Relaxed structures from a DFT study of these cases:
- a top Y atom (originally bonded to 5 O) carrying 2 acac (the surface has 2 H on its O atoms) on bare bixbyite Y2O3(111)
- a top Y atom (originally bonded to 5 O) carrying 1 acac (the surface has 1 H on its O atoms) on bare bixbyite Y2O3(111)
- the reaction Y(acac)* + Hacac(g) → Y(acac)2* + H* (on O) at a top Y atom (originally bonded to 5 O) on bare bixbyite Y2O3(111)

They can include metastable forms and reference structures, such as a clean host or a free molecule. Learned potentials proposed many of the starting structures, and made any amorphous part.

A slab (C10H16O76Y48), relaxed in r2SCAN+rVV10 with the first 40 atoms held:
150
Lattice="14.9658 0 0 -7.4829 12.9608 0 0 0 27.5" pbc="T T F"
O -0.028 6.558 6
O -1.793 9.699 6
O 1.81 9.658 6
O 3.585 6.307 6.317
O -3.818 6.697 6.316
O 0.222 12.912 6.317
O 9.199 3.11 6.449
O 7.665 6.412 6.45
O 10.955 0.029 6.457
O 5.573 3.434 6.451
O 2.027 3.454 6.459
O 9.457 9.473 6.458
Y -0.003 8.639 6.75
Y 7.278 2.026 6.811
Y 9.565 5.29 6.811
Y 5.596 5.64 6.811
Y -1.866 5.791 6.893
Y 3.394 8.45 6.894
Y -1.538 11.675 6.894
Y 11.103 2.109 7.04
Y 3.754 2.286 7.041
Y 1.62 5.534 7.039
Y 7.582 8.562 7.041
Y -3.504 8.785 7.039
Y 1.873 11.597 7.039
Y 0.318 2.337 7.259
Y -5.621 11.512 7.259
Y 5.294 12.068 7.259
O 1.976 0.774 7.368
O 13.301 1.325 7.368
O 7.161 10.857 7.368
O 5.379 0.816 7.641
O 11.563 4.25 7.64
O 5.496 7.889 7.642
O -0.355 4.382 7.806
O 3.86 10.463 7.805
O -3.515 11.071 7.805
O -1.696 7.598 8.076
O 1.743 7.694 8.076
O -0.058 10.624 8.076
O 7.535 2.286 8.974
O 5.676 5.271 8.964
O 9.199 5.396 8.974
O 11.019 1.9 9.204
O 3.613 2.475 9.209
O 7.827 8.575 9.197
O 2.044 12.125 9.348
O 1.986 5.127 9.357
O -4.051 8.676 9.362
O -5.803 11.662 9.441
O 5.524 12.154 9.447
O 0.262 2.102 9.453
Y 2.129 0.884 9.825
Y 5.608 1.322 9.831
Y 10.985 4.191 9.814
Y 5.845 7.454 9.795
Y 7.181 10.651 9.802
Y 13.091 1.38 9.874
Y -0.001 4.321 9.995
Y 7.493 4.32 10.038
Y -3.741 10.802 10.025
Y 3.731 10.788 10.009
Y 9.122 1.19 10.215
Y 3.953 4.477 10.166
Y 1.818 7.256 10.204
Y 9.39 7.293 10.23
Y -2.147 7.766 10.205
Y 0.317 10.943 10.224
O -0.286 6.506 10.614
O 1.989 9.446 10.623
O -1.696 9.971 10.596
O 4.014 0.009 10.713
O -2.021 3.505 10.694
O 5.47 9.462 10.66
O 11.354 6.182 10.789
O 3.942 6.73 10.792
O 7.188 0.078 10.878
O 5.723 3.248 11.023
O 9.281 3.329 11.012
O 7.368 6.386 11.023
O 7.559 10.985 11.945
O 1.614 1.102 11.977
O 13.086 0.988 12.09
O 3.689 11.144 12.187
O 9.595 0.86 12.336
O 0.297 4.177 12.277
O 3.366 4.352 12.341
O 9.565 7.895 12.349
O -3.951 10.57 12.266
O 0.318 10.733 12.614
O 1.647 7.301 12.729
O -1.94 7.876 12.654
Y -0.352 6.322 12.78
Y -1.83 10.108 12.779
Y -1.64 3.15 12.862
Y 2.222 9.565 12.868
Y 5.63 9.969 12.942
Y 3.838 6.512 12.955
Y -3.943 12.812 13.007
Y 7.536 0.044 13.128
Y 1.941 2.878 13.107
O 9.326 5.194 13.094
Y 11.157 6.412 13.068
Y 5.392 3.352 13.177
Y 7.665 6.627 13.193
Y 9.049 9.914 13.168
Y 7.443 12.859 13.17
Y 9.271 3.016 13.255
Y 3.914 12.952 13.366
O 7.253 2.257 13.459
O -2.077 5.135 13.527
O 4.086 8.548 13.495
O 5.738 5.51 13.564
O -1.924 12.171 13.591
O 7.271 8.72 13.726
O 3.794 1.96 13.758
O -5.719 11.95 14.023
O 11.439 2.364 14.057
O 5.713 11.891 14.063
O 0.019 2.09 14.259
O 2.66 10.931 14.71
H 11.386 2.802 14.917
O 9.161 0.435 14.977
H -0.139 2.006 15.203
O 10.634 6.924 15.253
O 9.367 4.033 15.54
H 6.995 3.228 15.826
C 9.532 7.144 15.826
C 8.449 4.797 15.929
H -4.934 9.237 15.925
C 8.483 6.217 16.029
H 4.283 9.376 16.022
C 2.884 10.973 15.961
H 8.279 8.888 16.102
C 9.37 0.245 16.223
H 6.298 4.828 16.24
C 9.289 8.548 16.339
C 7.146 4.158 16.378
H 7.597 6.651 16.482
H 2.68 8.95 16.581
C 3.438 9.739 16.61
C 2.586 12.101 16.733
H 9.16 2.251 16.895
H 7.728 1.261 17.082
C 8.817 1.254 17.181
H 7.22 3.906 17.44
H 9.407 8.571 17.426
H 3.729 9.91 17.644
H 2.774 12.059 17.796
H 9.082 1.036 18.214

A slab (C10H16O76Y48), relaxed in r2SCAN+rVV10 with the first 40 atoms held:
150
Lattice="14.9658 0 0 -7.4829 12.9608 0 0 0 27.5" pbc="T T F"
O -0.028 6.558 6
O -1.793 9.699 6
O 1.81 9.658 6
O 3.585 6.307 6.317
O -3.818 6.697 6.316
O 0.222 12.912 6.317
O 9.199 3.11 6.449
O 7.665 6.412 6.45
O 10.955 0.029 6.457
O 5.573 3.434 6.451
O 2.027 3.454 6.459
O 9.457 9.473 6.458
Y -0.003 8.639 6.75
Y 7.278 2.026 6.811
Y 9.565 5.29 6.811
Y 5.596 5.64 6.811
Y -1.866 5.791 6.893
Y 3.394 8.45 6.894
Y -1.538 11.675 6.894
Y 11.103 2.109 7.04
Y 3.754 2.286 7.041
Y 1.62 5.534 7.039
Y 7.582 8.562 7.041
Y -3.504 8.785 7.039
Y 1.873 11.597 7.039
Y 0.318 2.337 7.259
Y -5.621 11.512 7.259
Y 5.294 12.068 7.259
O 1.976 0.774 7.368
O 13.301 1.325 7.368
O 7.161 10.857 7.368
O 5.379 0.816 7.641
O 11.563 4.25 7.64
O 5.496 7.889 7.642
O -0.355 4.382 7.806
O 3.86 10.463 7.805
O -3.515 11.071 7.805
O -1.696 7.598 8.076
O 1.743 7.694 8.076
O -0.058 10.624 8.076
O 7.536 2.303 8.974
O 5.672 5.278 8.974
O 9.21 5.397 8.975
O 11.012 1.897 9.206
O 3.604 2.484 9.206
O 7.829 8.58 9.198
O 2.054 12.129 9.348
O 1.973 5.13 9.367
O -4.04 8.671 9.354
O -5.8 11.648 9.442
O 5.522 12.147 9.443
O 0.252 2.091 9.461
Y 2.136 0.883 9.814
Y 5.594 1.353 9.84
Y 10.99 4.16 9.813
Y 5.852 7.428 9.796
Y 7.181 10.661 9.8
Y 13.086 1.371 9.911
Y -0.016 4.316 10.012
Y -3.728 10.81 10.014
Y 3.738 10.794 10.004
Y 7.467 4.315 10.068
Y 9.106 1.202 10.189
Y 3.942 4.472 10.218
Y 1.811 7.255 10.202
Y 9.387 7.297 10.202
Y -2.132 7.777 10.188
Y 0.324 10.932 10.21
O -0.3 6.521 10.616
O 2.012 9.46 10.635
O -1.684 9.954 10.59
O 12.936 3.471 10.73
O 5.472 9.44 10.662
O -3.454 12.959 10.692
O 7.177 0.051 10.814
O 11.362 6.164 10.785
O 3.929 6.746 10.784
O 5.694 3.267 11.025
O 9.283 3.359 11.045
O 7.436 6.397 11.019
O 1.646 1.044 11.947
O 7.498 11.006 11.955
O 13.022 0.89 12.128
O -3.956 10.553 12.241
O 3.763 11.137 12.206
O 9.584 0.825 12.293
O 0.299 4.235 12.251
O 3.336 4.379 12.396
O 9.6 7.869 12.373
O 0.32 10.725 12.611
O 1.622 7.356 12.727
O -1.97 7.866 12.676
Y -0.334 6.309 12.79
Y -1.836 10.096 12.769
Y 11.206 6.37 12.941
Y 3.821 6.51 12.946
Y 2.228 9.581 12.87
Y 5.633 9.895 12.882
Y 7.461 0.049 13.04
Y -1.593 3.1 12.971
Y -3.949 12.821 12.991
Y 1.866 2.851 13.147
Y 9.031 9.949 13.114
Y 0.028 0.044 13.181
O 7.206 2.208 13.225
Y 7.701 6.622 13.203
Y 11.274 0.021 13.343
Y 9.204 2.98 13.289
Y 5.367 3.371 13.293
O 9.404 5.201 13.331
O 5.761 5.609 13.325
O 4.081 8.563 13.528
O -2.068 5.146 13.603
O -1.943 12.137 13.591
O 3.768 1.925 13.714
O 7.286 8.723 13.743
O 0.008 2.061 14.038
O -5.728 11.934 14.014
O 11.388 2.315 14.059
O 5.727 11.856 14.276
O 2.759 11.073 14.713
O 9.063 0.492 14.864
H 11.289 2.638 14.963
H 5.843 11.646 15.207
O 6.019 3.848 15.539
O 8.987 3.565 15.573
H 10.96 5.17 15.761
H 5.369 6.923 15.895
C 8.73 0.148 16.048
C 8.868 4.753 15.985
C 6.338 4.987 15.951
C 2.46 10.978 15.954
H 4.267 5.52 16.075
C 7.663 5.476 16.113
H 6.703 0.719 16.217
H 2.168 8.875 16.202
C 10.14 5.44 16.433
C 5.232 5.943 16.359
H 3.823 9.396 16.382
H 7.747 6.47 16.542
H 10.038 6.524 16.5
H 7.827 1.999 16.586
C 2.794 9.671 16.621
C 7.653 0.932 16.723
C 1.797 11.973 16.672
H 10.406 5.069 17.428
H 5.236 6.082 17.444
H 2.643 9.699 17.698
H 1.531 11.771 17.701
H 7.547 0.671 17.775

A slab (C10H16O76Y48), relaxed in r2SCAN+rVV10 with the first 40 atoms held:
150
Lattice="14.9658 0 0 -7.4829 12.9608 0 0 0 27.5" pbc="T T F"
O -0.028 6.558 6
O -1.793 9.699 6
O 1.81 9.658 6
O 3.585 6.307 6.317
O -3.818 6.697 6.316
O 0.222 12.912 6.317
O 9.199 3.11 6.449
O 7.665 6.412 6.45
O 10.955 0.029 6.457
O 5.573 3.434 6.451
O 2.027 3.454 6.459
O 9.457 9.473 6.458
Y -0.003 8.639 6.75
Y 7.278 2.026 6.811
Y 9.565 5.29 6.811
Y 5.596 5.64 6.811
Y -1.866 5.791 6.893
Y 3.394 8.45 6.894
Y -1.538 11.675 6.894
Y 11.103 2.109 7.04
Y 3.754 2.286 7.041
Y 1.62 5.534 7.039
Y 7.582 8.562 7.041
Y -3.504 8.785 7.039
Y 1.873 11.597 7.039
Y 0.318 2.337 7.259
Y -5.621 11.512 7.259
Y 5.294 12.068 7.259
O 1.976 0.774 7.368
O 13.301 1.325 7.368
O 7.161 10.857 7.368
O 5.379 0.816 7.641
O 11.563 4.25 7.64
O 5.496 7.889 7.642
O -0.355 4.382 7.806
O 3.86 10.463 7.805
O -3.515 11.071 7.805
O -1.696 7.598 8.076
O 1.743 7.694 8.076
O -0.058 10.624 8.076
O 7.541 2.302 8.984
O 5.678 5.286 8.969
O 9.205 5.392 8.98
O 11.002 1.894 9.214
O 3.606 2.484 9.205
O 7.827 8.576 9.201
O 1.969 5.14 9.359
O -4.051 8.665 9.354
O -5.799 11.651 9.442
O 2.056 12.133 9.355
O 5.527 12.148 9.439
O 0.263 2.093 9.459
Y 2.145 0.885 9.815
Y 5.606 1.35 9.849
Y 10.98 4.144 9.828
Y 5.851 7.432 9.79
Y 7.183 10.662 9.801
Y 13.095 1.377 9.887
Y -0.013 4.32 10.009
Y -3.727 10.809 10.012
Y 3.738 10.8 10
Y 7.482 4.307 10.068
Y 9.098 1.202 10.235
Y 3.937 4.486 10.196
Y 1.804 7.261 10.2
Y 9.384 7.294 10.205
Y -2.147 7.763 10.19
Y 0.318 10.921 10.201
O -0.305 6.524 10.615
O 2.023 9.46 10.628
O -1.697 9.935 10.581
O 4.037 -0.001 10.697
O 12.945 3.474 10.718
O 5.478 9.44 10.665
O 7.172 0.016 10.798
O 11.344 6.15 10.797
O 3.929 6.758 10.783
O 5.678 3.301 11.002
O 7.419 6.389 11.036
O 9.283 3.368 11.099
O 1.681 1.056 11.956
O 7.509 11.006 11.957
O 13.074 0.882 12.09
O 0.319 4.247 12.247
O -3.963 10.559 12.234
O 3.782 11.136 12.201
O 9.568 0.777 12.326
O 3.356 4.391 12.379
O 9.594 7.855 12.376
O 0.293 10.682 12.581
O 1.617 7.363 12.727
O -1.998 7.848 12.678
Y -0.342 6.314 12.788
Y -1.853 10.073 12.762
Y 3.803 6.529 12.942
Y 2.222 9.598 12.854
Y 5.635 9.899 12.881
O 7.161 2.12 13.012
Y -1.579 3.101 12.955
Y 11.183 6.333 12.954
Y -3.924 12.83 13.001
Y -0.004 12.955 13.047
Y 1.888 2.866 13.143
Y 9.038 9.949 13.117
Y 0.054 0.05 13.174
Y 5.409 3.384 13.227
Y 7.682 6.629 13.197
Y 11.328 0.063 13.284
Y 9.107 2.986 13.421
O 9.353 5.208 13.42
O 5.723 5.63 13.438
O -2.063 5.142 13.604
O 4.064 8.588 13.554
O -1.943 12.104 13.608
O 3.81 1.961 13.745
O 7.288 8.727 13.74
O 11.419 2.307 13.95
O 0.032 2.066 14.029
O -5.708 11.938 14.015
O 5.728 11.862 14.272
O 2.525 11.241 14.619
H 11.28 2.725 14.818
O 8.905 0.745 14.948
O 7.142 3.759 15.058
H 5.866 11.67 15.204
O 9.887 3.527 15.663
H 5.373 5.635 15.856
C 2.294 11.122 15.872
C 7.176 4.552 16.046
H 3.467 9.341 16.037
C 8.762 0.398 16.164
H 1.736 9.095 16.214
H 11.591 5.375 16.322
C 9.644 4.53 16.387
C 2.562 9.768 16.474
H 7.03 1.523 16.622
C 5.853 5.003 16.609
C 8.358 5.047 16.626
C 1.766 12.137 16.669
H 5.217 4.127 16.764
C 8.001 1.31 17.075
H 8.523 2.267 17.135
C 10.828 5.158 17.077
H 8.259 5.805 17.392
H 5.951 5.552 17.543
H 10.574 6.062 17.629
H 2.627 9.8 17.56
H 1.607 11.923 17.717
H 11.274 4.432 17.762
H 7.867 0.889 18.069

A slab (C10H16O76Y48), relaxed in r2SCAN+rVV10 with the first 40 atoms held:
150
Lattice="14.9658 0 0 -7.4829 12.9608 0 0 0 27.5" pbc="T T F"
O -0.028 6.558 6
O -1.793 9.699 6
O 1.81 9.658 6
O 3.585 6.307 6.317
O -3.818 6.697 6.316
O 0.222 12.912 6.317
O 9.199 3.11 6.449
O 7.665 6.412 6.45
O 10.955 0.029 6.457
O 5.573 3.434 6.451
O 2.027 3.454 6.459
O 9.457 9.473 6.458
Y -0.003 8.639 6.75
Y 7.278 2.026 6.811
Y 9.565 5.29 6.811
Y 5.596 5.64 6.811
Y -1.866 5.791 6.893
Y 3.394 8.45 6.894
Y -1.538 11.675 6.894
Y 11.103 2.109 7.04
Y 3.754 2.286 7.041
Y 1.62 5.534 7.039
Y 7.582 8.562 7.041
Y -3.504 8.785 7.039
Y 1.873 11.597 7.039
Y 0.318 2.337 7.259
Y -5.621 11.512 7.259
Y 5.294 12.068 7.259
O 1.976 0.774 7.368
O 13.301 1.325 7.368
O 7.161 10.857 7.368
O 5.379 0.816 7.641
O 11.563 4.25 7.64
O 5.496 7.889 7.642
O -0.355 4.382 7.806
O 3.86 10.463 7.805
O -3.515 11.071 7.805
O -1.696 7.598 8.076
O 1.743 7.694 8.076
O -0.058 10.624 8.076
O 7.533 2.29 8.977
O 5.673 5.277 8.971
O 9.199 5.381 8.974
O 11.008 1.908 9.211
O 3.612 2.481 9.212
O 7.82 8.572 9.197
O -4.045 8.666 9.344
O 2.038 12.136 9.346
O 0.274 2.11 9.45
O 1.986 5.133 9.37
O -5.804 11.662 9.439
O 5.524 12.153 9.439
Y 2.13 0.885 9.829
Y 5.593 1.323 9.829
Y 11.004 4.172 9.806
Y 5.857 7.453 9.81
Y 7.178 10.655 9.812
Y 13.113 1.385 9.871
Y -0.004 4.318 10.016
Y 7.465 4.31 10.018
Y -3.75 10.799 10.022
Y 3.735 10.796 10.013
Y 9.113 1.19 10.218
Y 3.945 4.485 10.189
Y 1.825 7.262 10.216
Y 9.383 7.298 10.191
Y -2.142 7.767 10.189
Y 0.316 10.934 10.212
O -0.289 6.519 10.623
O 1.992 9.453 10.623
O -1.702 9.954 10.582
O 4.016 -0.001 10.707
O -2.026 3.508 10.695
O 5.471 9.459 10.661
O 7.159 0.062 10.85
O 11.349 6.179 10.819
O 3.955 6.741 10.81
O 5.717 3.251 11.026
O 9.277 3.365 11.061
O 7.395 6.36 11.069
O 13.213 0.951 12.025
O 1.646 1.107 11.982
H 9.343 4.682 12.019
O 7.575 10.968 11.952
O 3.706 11.137 12.183
O 9.536 0.767 12.311
O 0.303 4.201 12.285
O 9.552 7.885 12.278
O -3.961 10.551 12.254
O 3.38 4.382 12.372
O 0.292 10.714 12.592
O 1.658 7.315 12.728
O -1.965 7.881 12.686
Y -0.326 6.304 12.787
Y -1.843 10.109 12.765
Y -1.739 3.124 12.919
O 9.405 5.065 12.931
Y 2.229 9.609 12.867
Y -3.75 6.504 13.04
Y 3.864 6.544 12.978
Y 5.618 9.991 12.955
Y -3.951 12.818 13.011
Y 7.496 0.019 13.075
Y 1.935 2.894 13.111
Y 5.413 3.36 13.192
Y 9.053 9.892 13.18
Y 7.465 12.863 13.161
Y 11.455 0.072 13.34
Y 7.712 6.664 13.255
Y 9.359 2.782 13.442
O 7.219 2.196 13.459
O -2.089 5.192 13.567
O 5.789 5.54 13.578
O 4.06 8.588 13.555
O -1.947 12.142 13.604
O 7.253 8.701 13.702
O 3.8 1.969 13.753
O 11.451 2.269 13.817
O -5.697 11.926 14.026
O 5.734 11.908 14.057
O 0.018 2.095 14.257
O 2.47 11.193 14.659
O 9.76 7.067 14.882
O 9.179 0.786 14.962
H -0.157 1.995 15.197
O 9.411 4.138 15.431
C 2.202 11.097 15.902
C 8.824 0.435 16.132
H 11.477 2.782 16.142
C 10.112 6.971 16.123
H 1.752 9.017 16.099
C 10.227 4.459 16.325
H -3.989 8.923 16.303
H 3.448 9.419 16.287
H 6.927 1.258 16.549
C 2.438 9.753 16.536
H 8.239 2.409 16.713
C 1.667 12.139 16.668
C 10.413 5.795 16.79
C -4.703 8.287 16.836
H 9.3 8.805 16.81
C 7.954 1.377 16.913
C 11.043 3.366 16.96
H 10.391 2.693 17.525
H 11.821 3.746 17.62
H 2.292 9.761 17.615
H 1.401 11.934 17.696
H 10.895 5.901 17.754
H -4.384 8.183 17.871
H 7.964 1.165 17.981

A slab (C10H16O76Y48), relaxed in r2SCAN+rVV10 with the first 40 atoms held:
150
Lattice="14.9658 0 0 -7.4829 12.9608 0 0 0 27.5" pbc="T T F"
O -0.028 6.558 6
O -1.793 9.699 6
O 1.81 9.658 6
O 3.585 6.307 6.317
O -3.818 6.697 6.316
O 0.222 12.912 6.317
O 9.199 3.11 6.449
O 7.665 6.412 6.45
O 10.955 0.029 6.457
O 5.573 3.434 6.451
O 2.027 3.454 6.459
O 9.457 9.473 6.458
Y -0.003 8.639 6.75
Y 7.278 2.026 6.811
Y 9.565 5.29 6.811
Y 5.596 5.64 6.811
Y -1.866 5.791 6.893
Y 3.394 8.45 6.894
Y -1.538 11.675 6.894
Y 11.103 2.109 7.04
Y 3.754 2.286 7.041
Y 1.62 5.534 7.039
Y 7.582 8.562 7.041
Y -3.504 8.785 7.039
Y 1.873 11.597 7.039
Y 0.318 2.337 7.259
Y -5.621 11.512 7.259
Y 5.294 12.068 7.259
O 1.976 0.774 7.368
O 13.301 1.325 7.368
O 7.161 10.857 7.368
O 5.379 0.816 7.641
O 11.563 4.25 7.64
O 5.496 7.889 7.642
O -0.355 4.382 7.806
O 3.86 10.463 7.805
O -3.515 11.071 7.805
O -1.696 7.598 8.076
O 1.743 7.694 8.076
O -0.058 10.624 8.076
O 7.555 2.292 8.983
O 5.689 5.283 8.969
O 9.21 5.389 8.996
O 10.987 1.92 9.23
O 3.618 2.487 9.201
O 7.819 8.558 9.217
O 1.996 5.132 9.347
O 0.267 2.094 9.449
O -4.062 8.646 9.355
O -5.814 11.669 9.429
O 2.036 12.122 9.353
O 5.525 12.144 9.444
Y 2.141 0.884 9.805
Y 5.597 1.324 9.836
Y 5.862 7.437 9.798
Y 7.201 10.66 9.846
Y 13.105 1.386 9.876
Y 11.014 4.194 9.866
Y -0.002 4.313 10.006
Y 7.471 4.318 10.032
Y -3.737 10.803 9.993
Y 3.732 10.8 10.015
Y 9.086 1.148 10.176
Y 3.936 4.484 10.187
Y 1.831 7.261 10.193
Y 9.394 7.278 10.244
Y -2.124 7.763 10.184
Y 0.261 10.893 10.233
O -0.256 6.506 10.565
O 2.004 9.464 10.635
O -1.747 9.95 10.588
O 4.029 0.016 10.679
O 12.949 3.482 10.717
O 5.469 9.439 10.675
O 7.158 0.021 10.834
O 3.958 6.746 10.799
O 11.341 6.202 10.91
O 5.71 3.268 11.007
O 7.376 6.333 11.119
O 9.263 3.427 11.154
O 13.13 0.847 12.039
O 1.668 1.054 11.95
O 7.541 10.949 12.009
O -4.06 10.605 12.144
O 0.315 4.239 12.237
O 3.764 11.14 12.228
O 9.515 0.708 12.288
O 3.357 4.383 12.355
O 9.475 7.719 12.395
O -1.809 7.865 12.507
O 0.218 10.634 12.589
Y -0.274 6.293 12.746
O 1.666 7.346 12.714
Y -2 10.065 12.85
Y 2.187 9.606 12.859
Y 5.645 9.92 12.882
Y -1.69 3.142 13.006
Y 3.812 6.53 12.963
Y -3.964 12.842 12.978
Y 1.834 2.865 13.14
Y -0.023 12.863 13.101
Y 0.064 0.027 13.161
Y 11.418 0.162 13.241
Y 9.237 2.721 13.232
Y 5.36 3.345 13.162
Y -3.57 6.809 13.165
O 7.131 2.057 13.295
Y 7.617 6.676 13.292
Y 9.17 9.884 13.278
O -2.072 5.271 13.613
O 5.693 5.564 13.603
O 4.059 8.6 13.562
O -1.993 12.121 13.599
O 3.771 1.973 13.737
O 11.335 2.34 13.722
O 7.255 8.696 13.795
O -0.023 2.065 14.017
O -5.702 11.944 14.046
O -3.638 8.988 14.306
O 5.704 11.88 14.27
O 8.266 4.523 14.417
O 2.182 11.285 14.614
O 9.819 6.559 14.912
O 9.082 1.026 15.046
H 5.817 11.762 15.216
H -3.571 8.973 15.263
H 6.974 2.688 15.642
C 7.897 4.617 15.645
H 3.765 9.502 15.658
C 2.742 11.378 15.755
H 5.885 4.079 15.884
C 9.871 0.875 16.029
H 10.909 2.691 16.119
C 6.864 3.653 16.143
C 9.441 6.458 16.114
C 3.228 10.11 16.395
C 2.937 12.6 16.42
C 8.41 5.587 16.506
H 2.354 9.528 16.708
C 10.267 2.107 16.789
H 9.899 8.363 16.936
H 9.384 2.706 17.016
H -3.756 7.186 17.043
C 10.129 7.313 17.139
H 6.888 3.537 17.225
H 3.845 10.291 17.273
H 3.517 12.582 17.333
H 8.079 5.595 17.534
H 10.811 1.888 17.706
H 9.825 7.079 18.157

A slab (C10H16O76Y48), relaxed in r2SCAN+rVV10 with the first 40 atoms held:
150
Lattice="14.9658 0 0 -7.4829 12.9608 0 0 0 27.5" pbc="T T F"
O -0.028 6.558 6
O -1.793 9.699 6
O 1.81 9.658 6
O 3.585 6.307 6.317
O -3.818 6.697 6.316
O 0.222 12.912 6.317
O 9.199 3.11 6.449
O 7.665 6.412 6.45
O 10.955 0.029 6.457
O 5.573 3.434 6.451
O 2.027 3.454 6.459
O 9.457 9.473 6.458
Y -0.003 8.639 6.75
Y 7.278 2.026 6.811
Y 9.565 5.29 6.811
Y 5.596 5.64 6.811
Y -1.866 5.791 6.893
Y 3.394 8.45 6.894
Y -1.538 11.675 6.894
Y 11.103 2.109 7.04
Y 3.754 2.286 7.041
Y 1.62 5.534 7.039
Y 7.582 8.562 7.041
Y -3.504 8.785 7.039
Y 1.873 11.597 7.039
Y 0.318 2.337 7.259
Y -5.621 11.512 7.259
Y 5.294 12.068 7.259
O 1.976 0.774 7.368
O 13.301 1.325 7.368
O 7.161 10.857 7.368
O 5.379 0.816 7.641
O 11.563 4.25 7.64
O 5.496 7.889 7.642
O -0.355 4.382 7.806
O 3.86 10.463 7.805
O -3.515 11.071 7.805
O -1.696 7.598 8.076
O 1.743 7.694 8.076
O -0.058 10.624 8.076
O 7.574 2.292 8.975
O 5.699 5.281 8.962
O 9.225 5.42 8.997
O 10.978 1.947 9.22
O 3.636 2.462 9.207
O 7.816 8.556 9.236
O 2.017 5.11 9.317
O 0.256 2.075 9.439
O -4.041 8.64 9.39
O -5.806 11.668 9.443
O 2.035 12.136 9.355
O 5.512 12.15 9.459
Y 5.583 1.316 9.818
Y 13.097 1.397 9.846
Y 11.036 4.238 9.836
Y 5.813 7.45 9.826
Y 2.124 0.89 9.88
Y 7.205 10.651 9.885
Y 0.018 4.306 9.976
Y 7.463 4.34 9.987
Y -3.735 10.794 10.009
Y 3.737 10.785 10.002
Y 9.111 1.167 10.155
Y 3.951 4.468 10.179
Y 1.842 7.219 10.19
Y -2.069 7.737 10.22
Y 0.269 10.894 10.216
Y 9.403 7.285 10.287
O -0.247 6.444 10.597
O 1.974 9.463 10.565
O -1.713 9.942 10.646
O 4.042 0.006 10.698
O -2.017 3.497 10.657
O 5.438 9.459 10.697
O 7.184 0.042 10.848
O 11.368 6.215 10.908
O 3.946 6.687 10.853
O 5.793 3.219 11.028
O 7.347 6.337 11.089
O 9.263 3.505 11.172
O 13.019 0.993 12.042
O 1.665 1.058 12.022
O 7.569 10.903 12.024
O 0.305 4.114 12.163
O -4.056 10.565 12.161
O 3.609 11.103 12.24
O 9.565 0.891 12.29
O 3.414 4.248 12.268
O 1.641 7.378 12.493
O 9.471 7.583 12.504
O -1.714 7.82 12.598
O 0.294 10.687 12.701
Y -0.153 6.173 12.841
Y 2.166 9.481 12.757
Y -1.535 3.109 12.884
Y -2.004 10.045 12.893
Y 5.616 9.929 12.998
Y -4.019 12.845 12.994
Y -0.043 12.885 13.036
Y 3.621 6.383 13.106
Y 9.199 2.83 13.176
Y 5.324 3.315 13.163
Y 7.498 6.664 13.235
Y -3.508 6.769 13.195
Y 4.001 12.95 13.227
Y 1.853 2.958 13.313
Y 9.164 9.851 13.319
Y 7.494 12.917 13.282
O -2.065 5.137 13.538
O 7.261 2.132 13.556
O 5.643 5.48 13.64
O 3.988 8.517 13.557
O -1.98 12.15 13.557
O 3.785 1.946 13.809
O 7.241 8.667 13.801
O -0.058 2.058 14.078
O -5.703 11.902 14.082
O 5.661 11.877 14.054
O 11.354 2.281 14.233
O 1.78 5.238 14.348
O -3.669 8.985 14.301
O 8.751 4.886 14.431
O 9.531 0.122 14.836
H -3.577 8.781 15.235
H 1.692 5.315 15.302
O 10.937 6.42 15.427
C 11.272 2.436 15.53
H 7.197 3.12 15.63
H 12.386 4.239 15.591
H 6.366 4.667 15.676
C 8.466 4.833 15.709
C 9.384 0.808 15.893
H 13.277 2.788 16.002
C 12.31 3.294 16.147
C 7.215 4.111 16.097
H 7.291 0.647 16.192
C 10.26 1.85 16.291
C 10.424 6.158 16.533
C 9.229 5.416 16.706
C 8.209 0.473 16.764
H 0.751 12.372 17.016
H 12.14 3.461 17.208
H 7.104 4.028 17.176
H 10.161 2.205 17.308
H 8.17 1.069 17.673
H 8.877 5.285 17.719
H -2.78 6.444 17.693
C -3.842 6.683 17.761
H -3.928 7.773 17.774
H 10.713 6.291 18.689
